Relaxed crystal structures

Ag2ZrBr6 (R-3), relaxed in r2SCAN+D4:
{"group": "R-3", "cell": {"a": 6.954, "c": 18.717}, "sites": [["Ag", "6c", 0, 0, 0.3213], ["Zr", "3a", 0, 0, 0], ["Br", "18f", 0.0151, 0.3151, 0.0834]]}

ZrTiN2I2 (Pmm2), relaxed in r2SCAN+D4:
{"group": "Pmm2", "cell": {"a": 4.013, "b": 3.639, "c": 9.389}, "sites": [["Zr", "1b", 0, 0.5, 0.094], ["Ti", "1c", 0.5, 0, 0.9261], ["N", "1a", 0, 0, 0.9727], ["N", "1d", 0.5, 0.5, 0.0274], ["I", "1a", 0, 0, 0.3416], ["I", "1d", 0.5, 0.5, 0.6946]]}

HfZrN2I2 (Pmm2), relaxed in r2SCAN+D4:
{"group": "Pmm2", "cell": {"a": 4.099, "b": 3.726, "c": 9.579}, "sites": [["Zr", "1b", 0, 0.5, 0.0895], ["Hf", "1c", 0.5, 0, 0.9133], ["N", "1a", 0, 0, 0.9746], ["N", "1d", 0.5, 0.5, 0.0252], ["I", "1a", 0, 0, 0.3307], ["I", "1d", 0.5, 0.5, 0.6752]]}

ZnZrS2Cl2 (P-3m1), relaxed in r2SCAN+D4:
{"group": "P-3m1", "cell": {"a": 3.631, "c": 11.783}, "sites": [["Zr", "1a", 0, 0, 0], ["Zn", "1b", 0, 0, 0.5], ["S", "2d", "1/3", "2/3", 0.124], ["Cl", "2d", "1/3", "2/3", 0.6125]]}
